Relaxed structures: R-3 NiTiO3(0001) on R-3m GeSb2Te4(0001)

3 cells of NiTiO3(0001) on 4 of GeSb2Te4(0001), with [01-10] along [1-210]; the film is strained by −2.0% and −2.0% in the plane and +1.8% along its normal. The learned potential PET-MAD placed the film on the substrate, for up to three pairs of terminations. DFT then relaxed up to 6 Å on each side of the interface, with the rest of the substrate held and the rest of the film rigid, and the same atoms of each slab alone.

The strained slab of R-3 NiTiO3(0001) alone (24 Ni, 72 O and 24 Ti atoms), relaxed in r2SCAN+rVV10:
120
Lattice="8.5197 0 0 -4.2598 7.3783 0 0 0 30.24" pbc="T T F"
Ni 7.139 0.037 6.525
Ni 2.879 2.496 6.526
Ni -1.381 4.956 6.526
O 4.374 1.563 7.029
O 1.323 1.669 7.029
O 7.2 1.799 7.029
O 0.114 4.022 7.029
O 5.583 4.128 7.029
O 2.94 4.258 7.029
O 4.374 6.481 7.029
O 1.323 6.587 7.029
O -1.32 6.718 7.029
Ti 1.459 0.037 7.875
Ti 5.719 2.497 7.875
Ti 1.459 4.956 7.875
Ti 4.299 0.037 8.388
Ti 0.039 2.496 8.388
Ti 4.299 4.956 8.388
O 0.165 0.846 9.263
O 2.807 0.752 9.263
O 5.665 0.972 9.263
O -1.453 3.212 9.263
O 4.425 3.306 9.263
O 1.405 3.431 9.263
O 2.807 5.671 9.263
O 0.165 5.765 9.263
O -2.855 5.89 9.263
Ni 7.138 0.037 10.255
Ni 2.879 2.497 10.255
Ni -1.381 4.956 10.255
Ni 1.458 0.037 10.687
Ni 5.718 2.497 10.687
Ni 1.458 4.956 10.687
O 7.241 1.532 11.664
O 4.12 1.66 11.664
O 1.532 1.839 11.661
O 2.982 3.991 11.664
O -0.139 4.119 11.664
O 5.792 4.298 11.661
O -1.278 6.451 11.664
O 4.12 6.579 11.664
O 1.532 6.758 11.661
Ti 4.298 0.037 12.52
Ti 0.039 2.496 12.52
Ti 4.298 4.956 12.52
Ti 7.138 0.036 13.087
Ti 2.879 2.496 13.087
Ti -1.381 4.955 13.087
O 5.643 0.693 13.945
O 3.056 0.874 13.946
O -0.065 1.002 13.945
O 1.383 3.153 13.945
O -1.204 3.334 13.946
O 4.195 3.462 13.945
O -2.876 5.612 13.945
O 3.056 5.793 13.946
O -0.065 5.921 13.945
Ni 1.458 0.037 14.882
Ni 5.718 2.496 14.882
Ni 1.458 4.955 14.882
Ni 4.298 0.037 15.358
Ni 0.038 2.496 15.358
Ni 4.298 4.955 15.358
O 1.561 1.532 16.297
O 6.96 1.66 16.296
O 4.372 1.839 16.294
O 5.821 3.991 16.297
O 2.7 4.119 16.296
O 0.112 4.298 16.294
O 1.562 6.451 16.297
O -1.56 6.579 16.296
O 4.372 6.758 16.294
Ti 7.138 0.037 17.153
Ti 2.878 2.496 17.153
Ti -1.381 4.956 17.153
Ti 1.459 0.036 17.72
Ti 5.718 2.496 17.72
Ti 1.459 4.955 17.72
O -0.036 0.693 18.577
O 5.896 0.874 18.578
O 2.775 1.002 18.578
O 4.223 3.153 18.577
O 1.636 3.334 18.578
O -1.485 3.462 18.578
O -0.036 5.612 18.577
O -2.624 5.793 18.578
O 2.775 5.921 18.578
Ni 4.297 0.036 19.523
Ni 0.037 2.495 19.523
Ni 4.297 4.955 19.523
Ni 7.138 0.037 20.048
Ni 2.878 2.496 20.048
Ni -1.382 4.956 20.048
O 4.366 1.564 21.016
O 1.327 1.675 21.017
O 7.203 1.793 21.015
O 0.107 4.023 21.016
O 5.587 4.135 21.017
O 2.943 4.253 21.015
O 4.366 6.483 21.016
O 1.327 6.594 21.017
O -1.317 6.712 21.015
Ti 1.459 0.037 21.905
Ti 5.719 2.496 21.905
Ti 1.459 4.956 21.905
Ti 4.299 0.037 22.394
Ti 0.039 2.496 22.394
Ti 4.299 4.955 22.394
O 2.824 0.678 23.264
O 0.219 0.899 23.263
O 5.593 0.992 23.262
O -1.436 3.138 23.264
O 4.479 3.358 23.263
O 1.333 3.452 23.262
O 2.824 5.597 23.264
O 0.219 5.817 23.263
O -2.927 5.911 23.262
Ni 7.138 0.037 23.713
Ni 2.878 2.496 23.713
Ni -1.381 4.955 23.713
